Relaxed point defects in Be2N6Mg2Mo2Ca (P-3m1)

Each is one defect in a periodic cell, named by the atoms that it adds and removes. Nearby atoms may have rearranged, and its site needn't be the most stable one. Unless it was free, the lattice is the bulk crystal's, which may come from another functional.

N in place of one Mo atom (Be18Ca9Mg18Mo17N55, charge -1), loosely relaxed in r2SCAN:
117
Lattice="8.8702 0 0 4.4351 7.6818 0 0 0 16.0172" pbc="T T T"
Be 4.439 0.862 0.641
Be 7.388 5.972 0.646
Be 10.357 5.967 0.645
Be 1.478 0.845 0.67
Be 7.4 0.839 0.666
Be 2.957 3.408 0.669
Be 5.92 3.411 0.662
Be 8.875 3.399 0.677
Be 4.438 5.994 0.664
N 2.96 1.702 1.117
N 5.908 1.702 1.111
N 8.868 1.698 1.147
N 4.433 4.266 1.125
N 7.396 4.257 1.137
N 10.339 4.255 1.146
N 5.915 6.82 1.113
N 8.868 6.82 1.114
N 11.82 6.816 1.109
Mg 2.976 0 2.513
Mg 4.447 2.561 2.543
Mg 2.973 5.139 2.531
Mg 5.901 5.137 2.534
Mg 8.863 5.14 2.514
Mg 10.323 7.665 2.504
Mg 8.873 0.062 2.648
Mg 1.499 2.51 2.602
Mg 7.375 2.505 2.572
N 1.607 0.815 3.836
N 7.25 0.771 3.803
N 4.457 0.854 3.849
N 2.987 3.437 3.848
N 5.937 3.428 3.845
N 7.405 6.003 3.831
N 10.346 5.973 3.844
N 4.443 6.031 3.86
N 8.883 3.442 3.957
Mo 2.968 1.687 5.138
Mo 5.952 1.673 5.134
N 8.435 2.633 5.132
Mo 4.455 4.296 5.136
Mo 10.43 4.325 5.126
Mo 7.385 4.402 5.123
Mo 8.873 6.845 5.133
Mo 5.974 6.927 5.135
Mo 11.783 6.89 5.13
N 8.883 3.452 6.252
N 1.603 0.823 6.396
N 7.249 0.77 6.431
N 4.459 0.851 6.387
N 2.984 3.438 6.385
N 5.946 3.427 6.385
N 4.441 6.037 6.363
N 7.406 6.006 6.399
N 10.353 5.974 6.382
Ca 8.878 0.042 7.881
Ca 1.495 2.531 7.924
Ca 7.383 2.516 7.963
Ca 4.444 2.559 7.974
Ca 2.98 5.137 7.988
Ca 5.903 5.137 7.983
Ca 8.871 5.076 7.991
Ca 10.315 7.639 8.028
Ca 7.421 7.667 8.014
N 2.954 1.701 9.611
N 5.907 1.691 9.615
N 8.871 1.698 9.603
N 7.384 4.245 9.602
N 10.349 4.247 9.601
N 4.434 4.254 9.616
N 5.9 6.823 9.613
N 8.86 6.783 9.63
N 11.837 6.821 9.618
Mo 1.477 0.845 10.861
Mo 4.432 0.836 10.871
Mo 7.393 0.842 10.864
Mo 2.954 3.402 10.865
Mo 5.914 3.401 10.867
Mo 8.871 3.4 10.861
Mo 4.436 5.966 10.869
Mo 7.385 5.957 10.871
Mo 10.35 5.959 10.871
N 2.955 1.696 12.159
N 5.912 1.694 12.16
N 8.87 1.696 12.156
N 4.433 4.255 12.16
N 7.391 4.251 12.159
N 10.347 4.253 12.158
N 5.911 6.819 12.16
N 8.867 6.811 12.165
N 11.827 6.818 12.161
Mg 1.481 2.553 13.494
Mg 4.438 2.556 13.498
Mg 7.395 2.553 13.494
Mg 2.961 5.114 13.496
Mg 5.916 5.114 13.497
Mg 8.873 5.112 13.494
Mg 4.438 7.676 13.495
Mg 7.394 7.676 13.495
Mg 10.352 7.675 13.494
N 1.48 0.854 14.891
N 4.44 0.851 14.883
N 7.4 0.852 14.89
N 2.958 3.414 14.895
N 5.921 3.415 14.892
N 8.876 3.406 14.898
N 4.44 5.974 14.885
N 7.398 5.969 14.887
N 10.351 5.965 14.888
Be 2.95 1.704 15.375
Be 5.92 1.703 15.373
Be 8.87 1.698 15.378
Be 4.434 4.268 15.381
Be 7.397 4.255 15.377
Be 10.343 4.252 15.377
Be 5.911 6.823 15.373
Be 8.869 6.82 15.368
Be 11.828 6.819 15.372

N in place of one Mo atom (Be18Ca9Mg18Mo17N55, charge -3), loosely relaxed in r2SCAN:
117
Lattice="8.8702 0 0 4.4351 7.6818 0 0 0 16.0172" pbc="T T T"
Be 4.429 0.877 0.628
Be 7.386 5.973 0.637
Be 10.363 5.961 0.628
Be 1.475 0.864 0.683
Be 7.391 0.856 0.682
Be 2.945 3.41 0.676
Be 5.93 3.408 0.669
Be 8.876 3.409 0.684
Be 4.437 5.996 0.669
N 2.954 1.707 1.095
N 5.896 1.707 1.079
N 8.864 1.704 1.13
N 4.434 4.268 1.11
N 7.388 4.269 1.094
N 10.346 4.266 1.095
N 5.914 6.824 1.094
N 8.86 6.823 1.084
N 11.818 6.814 1.079
Mg 5.926 5.131 2.549
Mg 8.871 5.132 2.523
Mg 10.279 7.643 2.47
Mg 7.401 7.68 2.523
Mg 4.442 2.568 2.55
Mg 2.963 5.129 2.552
Mg 8.861 0.064 2.668
Mg 7.441 2.524 2.668
Mg 10.304 2.536 2.704
N 7.177 0.73 3.689
N 1.597 0.775 3.827
N 4.434 0.865 3.826
N 2.977 3.432 3.845
N 5.949 3.434 3.834
N 8.863 3.56 3.827
N 4.469 6.006 3.84
N 7.413 5.989 3.841
N 10.35 5.971 3.825
Mo 2.968 1.677 5.148
Mo 5.928 1.66 5.089
Mo 4.459 4.283 5.137
Mo 7.456 4.296 5.126
Mo 8.885 6.842 5.121
Mo 5.975 6.871 5.13
Mo 11.781 6.862 5.1
Mo 10.322 4.289 5.152
N 8.195 1.256 5.844
N 1.667 0.782 6.412
N 4.475 0.854 6.378
N 2.98 3.429 6.378
N 5.95 3.408 6.368
N 8.887 3.603 6.41
N 4.449 6.012 6.369
N 7.428 5.994 6.366
N 10.356 6.006 6.379
N 7.195 0.742 6.501
Ca 10.33 2.552 7.827
Ca 0.05 0.036 7.909
Ca 4.453 2.569 7.945
Ca 7.448 2.585 7.908
Ca 2.972 5.136 7.944
Ca 5.931 5.133 7.935
Ca 3.01 0 7.995
Ca 8.893 5.165 7.994
Ca 10.318 7.667 8.06
N 2.957 1.712 9.607
N 5.925 1.719 9.616
N 8.875 1.711 9.604
N 4.439 4.27 9.605
N 7.393 4.266 9.61
N 10.357 4.262 9.606
N 5.916 6.828 9.612
N 11.843 6.828 9.617
N 8.869 6.826 9.661
Mo 1.479 0.861 10.856
Mo 4.443 0.86 10.879
Mo 7.4 0.855 10.863
Mo 2.958 3.411 10.858
Mo 5.915 3.42 10.865
Mo 8.88 3.415 10.857
Mo 4.444 5.976 10.866
Mo 7.394 5.973 10.878
Mo 10.356 5.975 10.879
N 8.873 1.709 12.15
N 2.957 1.709 12.154
N 5.921 1.712 12.158
N 4.435 4.268 12.152
N 7.395 4.264 12.155
N 10.354 4.265 12.154
N 5.915 6.833 12.155
N 8.872 6.829 12.172
N 11.834 6.83 12.158
Mg 0.005 0.006 13.488
Mg 2.958 0.005 13.49
Mg 5.92 0.005 13.49
Mg 1.481 2.563 13.486
Mg 4.439 2.567 13.491
Mg 7.398 2.564 13.489
Mg 2.964 5.123 13.491
Mg 5.917 5.124 13.491
Mg 8.875 5.121 13.489
N 1.477 0.862 14.875
N 4.436 0.859 14.863
N 7.4 0.861 14.873
N 2.961 3.419 14.872
N 5.919 3.421 14.869
N 8.875 3.412 14.875
N 4.442 5.98 14.869
N 7.397 5.979 14.866
N 10.351 5.977 14.863
Be 2.943 1.712 15.369
Be 5.917 1.711 15.368
Be 8.866 1.705 15.378
Be 4.435 4.268 15.381
Be 7.393 4.26 15.371
Be 10.345 4.254 15.369
Be 5.907 6.834 15.371
Be 8.867 6.827 15.358
Be 11.831 6.83 15.368

N in place of one Mo atom (Be18Ca9Mg18Mo17N55, charge -2, atomic moments summing to 0.8 μB), loosely relaxed in r2SCAN:
117
Lattice="8.8702 0 0 4.4351 7.6818 0 0 0 16.0172" pbc="T T T"
Be 4.437 0.862 0.645
Be 7.388 5.973 0.65
Be 10.356 5.967 0.649
Be 1.476 0.844 0.677
Be 7.399 0.837 0.672
Be 2.956 3.407 0.674
Be 5.92 3.41 0.666
Be 8.875 3.398 0.681
Be 4.438 5.995 0.67
N 2.959 1.703 1.112
N 5.906 1.702 1.104
N 8.866 1.698 1.139
N 4.433 4.266 1.12
N 7.396 4.257 1.131
N 10.337 4.253 1.138
N 5.915 6.819 1.105
N 8.865 6.821 1.106
N 11.818 6.814 1.1
Mg 2.973 0.003 2.532
Mg 2.97 5.14 2.545
Mg 5.904 5.138 2.546
Mg 8.863 5.14 2.529
Mg 10.321 7.66 2.517
Mg 1.494 2.509 2.626
Mg 7.378 2.504 2.589
Mg 4.449 2.559 2.557
Mg 8.87 0.073 2.68
N 1.6 0.821 3.82
N 7.244 0.783 3.789
N 4.455 0.854 3.847
N 2.995 3.436 3.841
N 5.941 3.426 3.839
N 4.447 6.013 3.848
N 7.403 6.011 3.829
N 10.343 5.975 3.823
N 8.885 3.445 3.953
Mo 2.972 1.706 5.142
Mo 5.961 1.662 5.136
N 8.431 2.651 5.122
Mo 4.461 4.291 5.136
Mo 10.438 4.335 5.131
Mo 7.388 4.411 5.126
Mo 8.877 6.846 5.133
Mo 5.94 6.915 5.137
Mo 11.805 6.866 5.135
N 8.888 3.449 6.249
N 1.587 0.833 6.411
N 7.255 0.786 6.442
N 4.462 0.851 6.387
N 2.994 3.434 6.391
N 5.95 3.423 6.384
N 4.449 6.018 6.373
N 7.405 6.016 6.4
N 10.354 5.979 6.403
Ca 8.877 0.045 7.862
Ca 1.496 2.529 7.905
Ca 7.386 2.517 7.943
Ca 4.449 2.558 7.962
Ca 2.98 5.137 7.973
Ca 5.907 5.138 7.972
Ca 8.872 5.075 7.971
Ca 10.316 7.64 8.015
Ca 7.425 7.67 7.994
N 2.956 1.699 9.614
N 5.909 1.693 9.619
N 8.87 1.696 9.607
N 7.385 4.244 9.608
N 10.348 4.248 9.605
N 4.434 4.253 9.618
N 5.901 6.824 9.617
N 8.859 6.781 9.635
N 11.837 6.82 9.622
Mo 1.478 0.847 10.863
Mo 4.435 0.836 10.872
Mo 7.39 0.841 10.866
Mo 2.953 3.401 10.865
Mo 5.913 3.401 10.869
Mo 8.871 3.397 10.862
Mo 4.435 5.964 10.87
Mo 7.384 5.957 10.873
Mo 10.35 5.96 10.873
N 2.956 1.695 12.161
N 5.911 1.694 12.163
N 8.869 1.695 12.158
N 4.432 4.254 12.162
N 7.391 4.251 12.161
N 10.346 4.252 12.16
N 5.91 6.819 12.162
N 8.866 6.811 12.167
N 11.827 6.817 12.163
Mg 1.48 2.552 13.491
Mg 4.437 2.555 13.497
Mg 7.395 2.552 13.492
Mg 2.96 5.113 13.494
Mg 5.915 5.114 13.494
Mg 8.872 5.111 13.492
Mg 4.437 7.675 13.493
Mg 7.392 7.676 13.493
Mg 10.351 7.675 13.492
N 1.48 0.853 14.888
N 4.439 0.851 14.88
N 7.399 0.851 14.886
N 2.957 3.414 14.891
N 5.921 3.415 14.888
N 8.875 3.406 14.893
N 4.44 5.973 14.88
N 7.398 5.968 14.883
N 10.35 5.965 14.884
Be 2.948 1.703 15.377
Be 5.918 1.702 15.375
Be 8.869 1.697 15.38
Be 4.433 4.268 15.383
Be 7.397 4.255 15.378
Be 10.342 4.251 15.378
Be 5.909 6.822 15.374
Be 8.868 6.82 15.369
Be 11.828 6.818 15.372

Ca in place of one N atom (Be18Ca10Mg18Mo18N53, charge +1, atomic moments summing to 1.8 μB), loosely relaxed in r2SCAN:
117
Lattice="8.8702 0 0 4.4351 7.6818 0 0 0 16.0172" pbc="T T T"
Be 1.495 0.863 0.648
Be 4.487 0.884 0.596
Be 7.387 0.876 0.624
Be 3.014 3.451 0.589
Be 8.825 3.47 0.564
Be 7.415 5.916 0.571
Be 4.451 5.96 0.623
Be 10.382 5.999 0.586
Be 5.922 3.419 0.651
N 10.357 4.365 1.026
N 8.949 6.793 1.033
N 2.954 1.709 1.149
N 5.922 1.71 1.125
N 4.444 4.273 1.124
N 7.395 4.269 1.114
N 11.818 6.823 1.088
N 8.909 1.715 1.186
N 5.94 6.858 1.19
Mg 10.27 3.004 2.311
Mg 7.724 7.389 2.337
Mg 5.927 0.013 2.545
Mg 4.434 2.558 2.547
Mg 2.977 5.126 2.544
Mg 8.854 5.11 2.545
Mg 13.047 7.525 2.473
Mg 7.39 2.549 2.557
Mg 5.905 5.119 2.557
Ca 1.764 1.047 3.262
N 4.344 0.821 3.843
N 2.886 3.346 3.842
N 8.894 3.376 3.84
N 7.376 5.996 3.844
N 10.332 5.961 3.841
N 7.391 0.835 3.859
N 5.905 3.405 3.862
N 4.422 5.975 3.859
Mo 5.896 1.693 5.153
Mo 8.805 1.71 5.245
Mo 4.418 4.254 5.154
Mo 7.381 4.256 5.153
Mo 10.332 4.252 5.156
Mo 5.89 6.76 5.239
Mo 8.852 6.813 5.156
Mo 11.805 6.81 5.156
Mo 3.016 1.736 5.345
N 7.347 0.817 6.429
N 5.907 3.407 6.397
N 8.863 3.441 6.424
N 4.385 5.95 6.427
N 7.416 5.948 6.424
N 10.33 5.959 6.388
N 1.463 0.838 6.475
N 4.47 0.814 6.457
N 2.945 3.458 6.457
Ca 7.383 2.549 8.023
Ca 4.434 2.556 8.048
Ca 10.333 2.554 8.044
Ca 5.903 5.114 8.021
Ca 8.868 5.115 8.041
Ca 11.805 5.125 8.048
Ca 7.383 7.665 8.044
Ca 10.345 7.653 8.047
Ca 13.289 7.668 8.031
N 2.95 1.698 9.648
N 5.907 1.695 9.645
N 8.857 1.696 9.648
N 4.426 4.261 9.645
N 7.381 4.257 9.642
N 5.901 6.816 9.648
N 10.337 4.26 9.655
N 8.862 6.815 9.655
N 11.82 6.82 9.659
Mo 1.475 0.849 10.892
Mo 4.431 0.846 10.895
Mo 7.387 0.849 10.896
Mo 2.951 3.409 10.895
Mo 5.91 3.409 10.892
Mo 8.864 3.407 10.894
Mo 4.431 5.969 10.896
Mo 7.385 5.969 10.893
Mo 10.345 5.969 10.901
N 2.953 1.702 12.183
N 5.911 1.703 12.182
N 8.87 1.701 12.183
N 4.433 4.263 12.182
N 7.388 4.263 12.18
N 10.345 4.26 12.183
N 5.911 6.827 12.183
N 8.864 6.825 12.182
N 11.831 6.828 12.184
Mg 0.011 0.006 13.477
Mg 2.964 0.006 13.476
Mg 5.924 0.003 13.472
Mg 1.487 2.564 13.476
Mg 4.442 2.564 13.478
Mg 7.4 2.559 13.471
Mg 2.965 5.129 13.471
Mg 5.917 5.129 13.469
Mg 8.878 5.126 13.467
N 10.377 5.995 14.838
N 1.493 0.863 14.909
N 4.45 0.871 14.889
N 7.419 0.874 14.905
N 2.979 3.423 14.887
N 5.925 3.422 14.891
N 8.875 3.419 14.884
N 4.466 5.991 14.905
N 7.396 5.98 14.886
Be 5.931 1.725 15.342
Be 4.463 4.274 15.339
Be 7.37 4.258 15.316
Be 10.364 4.294 15.319
Be 8.896 6.831 15.321
Be 11.847 6.84 15.335
Be 2.96 1.709 15.351
Be 8.892 1.706 15.352
Be 5.924 6.848 15.35

Ca in place of one N atom (Be18Ca10Mg18Mo18N53, charge +3), loosely relaxed in r2SCAN:
117
Lattice="8.8702 0 0 4.4351 7.6818 0 0 0 16.0172" pbc="T T T"
Be 4.603 0.971 0.619
Be 2.984 3.416 0.642
Be 7.373 5.767 0.621
Be 4.449 5.958 0.641
Be 10.345 5.983 0.63
Be 7.388 7.678 0.586
Be 7.242 0.871 0.657
Be 5.894 3.428 0.655
Be 8.777 3.561 0.653
Ca 0.963 1.174 0.825
N 3.092 1.626 1.099
N 5.914 1.748 1.126
N 7.352 4.245 1.122
N 10.32 4.217 1.147
N 4.42 4.274 1.127
N 6.042 6.756 1.086
N 8.802 6.861 1.099
N 11.846 6.858 1.144
Mg 5.878 0.025 2.604
Mg 4.445 2.579 2.578
Mg 7.37 2.57 2.567
Mg 5.9 5.104 2.581
Mg 8.831 5.143 2.608
Mg 11.819 5.128 2.561
Mg 2.941 0.015 2.793
Mg 10.332 2.761 2.793
Mg 13.123 7.604 2.781
N 1.4 0.905 3.819
N 4.427 0.886 3.889
N 7.322 0.883 3.919
N 5.897 3.43 3.884
N 2.971 3.455 3.893
N 8.812 3.47 3.916
N 4.414 5.954 3.892
N 7.363 5.978 3.889
N 10.323 5.997 3.872
Mo 2.935 1.738 5.173
Mo 5.878 1.731 5.185
Mo 8.823 1.741 5.182
Mo 4.415 4.284 5.179
Mo 7.358 4.291 5.184
Mo 10.324 4.303 5.191
Mo 5.88 6.843 5.173
Mo 8.845 6.849 5.179
Mo 11.789 6.839 5.192
N 1.449 0.88 6.396
N 4.405 0.875 6.419
N 7.361 0.875 6.428
N 2.935 3.438 6.42
N 5.889 3.437 6.422
N 8.843 3.444 6.428
N 4.413 5.995 6.42
N 7.363 6.001 6.417
N 10.319 5.999 6.424
Ca 2.925 0.017 8.024
Ca 5.884 0.016 8.036
Ca 8.844 0.017 8.029
Ca 4.409 2.574 8.03
Ca 7.364 2.575 8.036
Ca 10.32 2.574 8.028
Ca 5.888 5.136 8.03
Ca 8.84 5.139 8.035
Ca 11.799 5.137 8.033
N 2.927 1.715 9.626
N 5.883 1.715 9.632
N 8.842 1.715 9.638
N 4.405 4.274 9.627
N 7.365 4.275 9.63
N 10.319 4.274 9.632
N 5.885 6.838 9.628
N 8.841 6.837 9.632
N 11.799 6.837 9.636
Mo 1.456 0.864 10.873
Mo 4.409 0.861 10.869
Mo 7.365 0.864 10.875
Mo 2.934 3.425 10.869
Mo 5.887 3.429 10.867
Mo 8.846 3.425 10.875
Mo 4.412 5.977 10.868
Mo 7.368 5.982 10.868
Mo 10.323 5.98 10.875
N 2.954 1.715 12.146
N 5.899 6.819 12.145
N 5.874 1.707 12.155
N 8.837 1.721 12.18
N 4.407 4.277 12.16
N 7.369 4.291 12.157
N 10.328 4.282 12.167
N 8.851 6.833 12.163
N 11.798 6.829 12.165
Mg 7.295 2.613 13.342
Mg 2.944 0.005 13.404
Mg 5.9 0.004 13.437
Mg 1.522 2.587 13.374
Mg 4.423 2.582 13.427
Mg 5.888 5.122 13.426
Mg 8.861 5.13 13.436
Mg 4.433 7.629 13.376
Mg 11.811 5.13 13.459
N 1.465 0.869 14.717
N 4.444 0.852 14.88
N 7.395 0.88 14.899
Be 8.774 1.759 14.884
N 2.953 3.418 14.894
N 5.899 3.426 14.863
N 8.854 3.402 14.905
N 4.432 5.983 14.891
N 7.401 5.973 14.88
N 10.358 5.972 14.918
Be 2.972 1.747 15.254
Be 5.931 1.766 15.293
Be 7.344 4.218 15.289
Be 10.352 4.245 15.348
Be 4.425 4.271 15.341
Be 5.883 6.791 15.262
Be 8.906 6.802 15.294
Be 11.843 6.829 15.349

Ca in place of one N atom (Be18Ca10Mg18Mo18N53, charge +5), loosely relaxed in r2SCAN:
117
Lattice="8.8702 0 0 4.4351 7.6818 0 0 0 16.0172" pbc="T T T"
Be 8.849 4.44 0.411
Be 1.994 0.506 0.507
Be 6.978 0.605 0.536
Be 4.441 0.83 0.659
Be 2.976 3.434 0.664
Be 5.892 3.418 0.66
Be 4.43 5.946 0.66
Be 7.343 5.988 0.677
Be 10.386 6.012 0.67
Ca 9.1 2.181 0.781
N 7.398 4.247 1.126
N 4.424 4.253 1.14
N 10.325 4.267 1.13
N 5.889 6.818 1.145
N 8.853 6.787 1.138
N 11.843 6.84 1.148
N 2.881 1.704 1.163
N 5.929 1.702 1.153
Mg 4.441 2.56 2.606
Mg 2.967 5.119 2.609
Mg 5.902 5.111 2.612
Mg 8.874 5.117 2.692
Mg 4.431 7.525 2.714
Mg 7.405 7.659 2.675
Mg 10.34 7.667 2.661
Mg 7.219 2.618 2.764
Mg 1.681 2.614 2.861
N 8.879 3.359 3.838
N 1.462 0.847 3.87
N 4.442 0.86 3.894
N 7.424 0.86 3.865
N 5.871 3.441 3.925
N 3.038 3.454 3.939
N 4.443 5.932 3.915
N 7.387 5.961 3.895
N 10.368 5.965 3.895
Mo 2.975 1.7 5.198
Mo 5.913 1.699 5.188
Mo 8.877 1.696 5.183
Mo 4.449 4.27 5.211
Mo 7.395 4.265 5.186
Mo 10.361 4.268 5.19
Mo 5.921 6.817 5.188
Mo 8.879 6.821 5.181
Mo 11.832 6.82 5.184
N 1.486 0.848 6.419
N 4.445 0.843 6.422
N 7.401 0.85 6.417
N 2.964 3.412 6.442
N 5.93 3.408 6.437
N 8.878 3.407 6.41
N 4.444 5.98 6.436
N 7.404 5.971 6.417
N 10.354 5.974 6.418
Ca 5.918 5.115 8.049
Ca 8.87 5.113 8.04
Ca 7.393 7.67 8.045
Ca 10.349 7.672 8.045
Ca 1.472 2.548 8.054
Ca 4.436 2.546 8.051
Ca 7.398 2.547 8.053
Ca 11.823 5.116 8.05
Ca 4.434 7.68 8.055
N 7.392 4.249 9.647
N 10.333 4.249 9.649
N 4.427 4.254 9.636
N 5.906 6.824 9.65
N 8.863 6.815 9.644
N 2.94 1.689 9.651
N 5.913 1.69 9.652
N 8.861 1.693 9.697
N 11.82 6.823 9.651
Mo 1.475 0.838 10.915
Mo 4.428 0.84 10.887
Mo 7.38 0.838 10.915
Mo 2.953 3.403 10.877
Mo 5.903 3.405 10.876
Mo 8.863 3.409 10.913
Mo 4.429 5.959 10.877
Mo 7.389 5.965 10.881
Mo 10.338 5.965 10.884
N 2.967 1.684 12.173
N 5.882 1.681 12.172
N 4.427 4.254 12.159
N 7.378 4.282 12.163
N 10.345 4.282 12.165
N 5.93 6.8 12.168
N 8.86 6.816 12.175
N 11.794 6.803 12.17
N 8.858 1.689 12.316
Mg 7.258 2.629 13.343
Mg 4.431 7.513 13.337
Mg 1.584 2.626 13.351
Mg 4.428 2.561 13.413
Mg 2.966 5.11 13.403
Mg 5.896 5.105 13.401
Mg 8.862 5.123 13.435
Mg 7.398 7.667 13.444
Mg 10.323 7.663 13.445
Be 8.837 1.659 14.626
N 4.424 0.863 14.929
N 2.976 3.418 14.882
N 5.885 3.411 14.879
N 8.871 3.439 14.89
N 4.429 5.949 14.878
N 7.371 5.958 14.916
N 10.359 5.967 14.917
N 1.45 0.871 14.958
N 7.412 0.873 14.96
Be 2.988 1.781 15.29
Be 5.862 1.769 15.304
Be 7.261 4.235 15.271
Be 4.428 4.256 15.333
Be 10.464 4.265 15.259
Be 5.84 6.729 15.285
Be 11.873 6.755 15.3
Be 8.856 6.823 15.354

Ca in place of one N atom (Be18Ca10Mg18Mo18N53, charge -1), relaxed in r2SCAN:
117
Lattice="8.8702 0 0 4.4351 7.6818 0 0 0 16.0172" pbc="T T T"
Be 1.489 0.86 0.643
Be 4.448 0.866 0.636
Be 7.397 0.861 0.638
Be 2.974 3.421 0.636
Be 5.918 3.418 0.637
Be 8.879 3.419 0.639
Be 4.444 5.976 0.638
Be 7.4 5.981 0.64
Be 10.364 5.983 0.628
N 2.968 1.713 1.095
N 5.916 1.712 1.097
N 8.872 1.711 1.097
N 4.442 4.266 1.098
N 7.394 4.268 1.095
N 10.359 4.271 1.092
N 5.919 6.826 1.098
N 8.879 6.834 1.093
N 11.831 6.829 1.092
Mg 0.012 0.006 2.494
Mg 2.986 0.022 2.508
Mg 5.922 0.001 2.508
Mg 1.513 2.575 2.507
Mg 4.447 2.567 2.532
Mg 7.402 2.577 2.501
Mg 2.963 5.128 2.509
Mg 5.934 5.123 2.504
Mg 8.913 5.146 2.487
N 7.364 0.833 3.771
N 1.522 0.879 3.751
N 4.486 0.852 3.813
N 5.936 3.428 3.817
N 2.983 3.461 3.815
N 8.924 3.519 3.757
N 4.405 5.964 3.776
N 7.508 5.969 3.76
N 10.387 5.997 3.83
Mo 8.823 1.803 4.905
Mo 5.974 6.742 4.917
Mo 3.02 1.746 5.119
Mo 5.95 1.719 5.112
Mo 4.465 4.296 5.113
Mo 7.432 4.291 5.087
Mo 10.388 4.288 5.11
Mo 11.861 6.849 5.112
Mo 8.907 6.851 5.11
N 8.915 3.396 6.335
N 7.403 6.019 6.336
N 4.469 0.869 6.378
N 7.506 0.863 6.375
N 2.987 3.44 6.378
N 5.951 3.438 6.36
N 10.384 5.996 6.375
N 4.501 6.077 6.379
Ca 0.979 0.587 6.778
Ca 5.929 0.015 7.934
Ca 4.438 2.563 7.949
Ca 7.418 2.567 7.941
Ca 2.978 5.129 7.932
Ca 5.932 5.143 7.94
Ca 8.871 5.121 7.922
Ca 10.392 2.662 8.09
Ca 7.495 7.667 8.077
Ca 13.09 7.558 8.508
N 2.943 1.696 9.644
N 5.906 1.693 9.632
N 4.42 4.266 9.632
N 7.384 4.262 9.625
N 8.85 1.721 9.688
N 10.329 4.279 9.654
N 5.917 6.802 9.686
N 8.869 6.805 9.651
N 11.676 6.74 9.75
Mo 1.465 0.845 10.925
Mo 4.423 0.846 10.891
Mo 7.353 0.849 10.936
Mo 2.945 3.406 10.892
Mo 5.9 3.406 10.877
Mo 8.849 3.408 10.901
Mo 4.412 5.943 10.936
Mo 10.296 5.944 10.942
Mo 7.377 5.958 10.899
N 2.948 1.701 12.182
N 5.887 1.709 12.181
N 8.85 1.701 12.202
N 4.425 4.243 12.181
N 10.328 4.244 12.196
N 7.374 4.257 12.176
N 5.899 6.812 12.202
N 8.839 6.822 12.195
N 11.797 6.811 12.224
Mg 4.43 2.558 13.51
Mg 7.389 2.563 13.515
Mg 10.344 2.557 13.515
Mg 5.914 5.118 13.515
Mg 8.863 5.118 13.521
Mg 11.821 5.115 13.521
Mg 7.387 7.68 13.515
Mg 10.34 7.681 13.521
Mg 13.3 7.679 13.523
N 1.485 0.858 14.886
N 4.442 0.859 14.879
N 7.396 0.86 14.883
N 2.964 3.418 14.879
N 5.919 3.419 14.878
N 8.876 3.42 14.884
N 4.442 5.976 14.883
N 7.398 5.978 14.884
N 10.353 5.978 14.882
Be 2.96 1.708 15.371
Be 5.916 1.71 15.37
Be 8.87 1.709 15.373
Be 4.44 4.267 15.369
Be 7.392 4.267 15.374
Be 10.351 4.267 15.372
Be 5.916 6.826 15.373
Be 8.871 6.83 15.372
Be 11.83 6.829 15.37

Ca in place of one N atom (Be18Ca10Mg18Mo18N53, charge +2, atomic moments summing to 0.9 μB), loosely relaxed in r2SCAN:
117
Lattice="8.8702 0 0 4.4351 7.6818 0 0 0 16.0172" pbc="T T T"
Be 8.808 3.482 0.538
Be 7.419 5.903 0.548
Be 1.494 0.859 0.646
Be 4.494 0.879 0.593
Be 7.396 0.872 0.627
Be 5.923 3.42 0.638
Be 3.015 3.459 0.587
Be 4.452 5.97 0.626
Be 10.393 6.005 0.579
N 10.359 4.376 1.025
N 8.959 6.789 1.03
N 5.924 1.71 1.13
N 4.444 4.275 1.13
N 7.394 4.269 1.112
N 11.834 6.832 1.106
N 2.953 1.71 1.155
N 8.905 1.721 1.179
N 5.946 6.853 1.186
Mg 10.202 2.988 2.256
Mg 7.693 7.338 2.291
Mg 5.934 0.004 2.529
Mg 7.38 2.546 2.539
Mg 4.459 2.573 2.522
Mg 2.97 5.135 2.529
Mg 5.898 5.113 2.539
Mg 8.86 5.11 2.532
Mg 13.107 7.562 2.492
Ca 1.977 1.159 3.277
N 8.892 3.348 3.842
N 7.35 6.01 3.848
N 10.321 5.956 3.849
N 4.341 0.826 3.853
N 7.378 0.83 3.872
N 2.892 3.345 3.855
N 5.904 3.405 3.864
N 4.412 5.969 3.872
Mo 7.369 4.249 5.148
Mo 5.896 1.694 5.154
Mo 8.792 1.668 5.223
Mo 10.327 4.236 5.152
Mo 4.42 4.254 5.156
Mo 5.846 6.767 5.225
Mo 8.836 6.817 5.152
Mo 11.8 6.809 5.159
Mo 3.035 1.748 5.391
N 7.355 0.829 6.432
N 5.906 3.406 6.398
N 8.846 3.415 6.407
N 4.399 5.95 6.433
N 7.385 5.947 6.409
N 10.314 5.951 6.379
N 1.447 0.83 6.47
N 4.472 0.807 6.465
N 2.938 3.464 6.467
Ca 7.378 2.549 8.045
Ca 5.901 5.107 8.046
Ca 8.858 5.108 8.046
Ca 10.326 2.55 8.063
Ca 4.433 2.555 8.078
Ca 11.801 5.127 8.067
Ca 10.345 7.649 8.065
Ca 7.375 7.661 8.063
Ca 13.287 7.667 8.059
N 7.38 4.256 9.646
N 2.946 1.696 9.651
N 5.907 1.692 9.65
N 8.855 1.697 9.653
N 4.423 4.263 9.651
N 10.334 4.259 9.654
N 5.901 6.813 9.653
N 8.86 6.813 9.653
N 11.818 6.819 9.665
Mo 1.473 0.848 10.896
Mo 4.431 0.847 10.897
Mo 7.389 0.848 10.899
Mo 2.951 3.408 10.897
Mo 5.909 3.408 10.895
Mo 8.864 3.409 10.896
Mo 4.431 5.97 10.899
Mo 7.386 5.967 10.895
Mo 10.342 5.968 10.902
N 2.952 1.701 12.182
N 5.91 1.702 12.182
N 8.87 1.702 12.183
N 4.431 4.263 12.182
N 7.386 4.262 12.179
N 10.345 4.259 12.181
N 5.911 6.826 12.183
N 8.863 6.826 12.181
N 11.83 6.827 12.184
Mg 0.012 0.007 13.477
Mg 2.965 0.007 13.476
Mg 5.927 0.003 13.472
Mg 1.488 2.565 13.477
Mg 4.442 2.564 13.48
Mg 7.4 2.557 13.469
Mg 2.966 5.131 13.472
Mg 5.914 5.13 13.466
Mg 8.88 5.126 13.463
N 10.383 5.999 14.84
N 1.496 0.864 14.912
N 4.451 0.871 14.893
N 7.422 0.875 14.907
N 2.979 3.424 14.891
N 5.923 3.422 14.891
N 8.874 3.423 14.878
N 4.468 5.992 14.908
N 7.398 5.978 14.88
Be 2.962 1.711 15.348
Be 5.934 1.722 15.339
Be 8.894 1.705 15.348
Be 4.462 4.279 15.336
Be 7.364 4.258 15.295
Be 10.366 4.298 15.314
Be 5.925 6.848 15.344
Be 8.902 6.831 15.313
Be 11.854 6.845 15.333
